Relaxed surfaces of SbSr2S2La (P-3m1)

Miller indices refer to the conventional cell with roughly a = 4.4 Å, c = 10.6 Å. A slab's termination, or an adsorbate's site, needn't be the most stable one. Unless it was free, the lattice is the bulk crystal's, which may come from another functional.

A (01-12) slab (5 La, 10 S, 5 Sb and 10 Sr atoms), relaxed in r2SCAN+rVV10:
30
Lattice="4.3268 0 0 0 13.3324 0 0 0 28.315" pbc="T T F"
Sb 0 12.931 7.411
Sr 2.163 2.053 7.735
S 0 4.565 7.905
Sr 2.163 10.646 7.963
La 2.163 6.417 8.243
S 0 8.426 8.227
Sr 0 12.924 10.839
Sb 2.163 1.926 10.881
Sr 0 4.268 11.012
S 2.163 6.622 11.033
S 2.163 10.662 11.147
La 0 8.666 11.173
Sr 2.163 1.845 14.073
S 0 8.878 14.119
Sb 0 4.213 14.157
Sr 2.163 6.58 14.242
La 2.163 10.879 14.157
S 0 12.88 14.196
La 0 13.092 17.142
S 2.163 11.096 17.168
S 2.163 1.804 17.282
Sr 0 4.157 17.303
Sb 2.163 6.5 17.434
Sr 0 8.834 17.476
S 0 -0.001 20.088
La 2.163 2.009 20.072
S 0 3.86 20.41
Sr 2.163 11.112 20.352
Sr 2.163 6.373 20.58
Sb 0 8.827 20.904

A (01-13) slab (5 La, 10 S, 5 Sb and 10 Sr atoms), relaxed in r2SCAN+rVV10 with the first 11 atoms held:
30
Lattice="4.3268 0 0 -2.1634 15.7467 0 0 0 28.281" pbc="T T F"
Sb 0 0 12.016
Sr 0 13.435 12.589
S 2.163 11.216 13.068
La 0 9.211 13.328
S 2.163 7.206 13.589
Sr 0 4.986 14.068
Sb 2.163 2.675 14.64
Sr 0 0.364 15.213
S 0 13.891 15.692
La 2.163 11.886 15.952
S 0 9.881 16.213
S 2.163 5.603 8.038
La 0 3.819 8.268
S 2.163 1.858 8.45
Sr 2.163 15.279 8.861
Sb 0 12.862 9.15
Sr 2.163 10.681 9.932
S 0 8.547 10.515
La 2.163 6.573 10.65
S 0 4.555 11.025
Sr 2.163 2.263 11.494
Sr 2.163 7.739 16.977
Sb 0 5.386 17.48
Sr 2.163 3.031 17.751
S 0 0.784 18.269
La 0 14.622 18.377
S 2.163 12.723 18.785
Sr 0 10.675 19.301
Sr 0 6.495 20.434
Sb 2.163 8.681 20.362
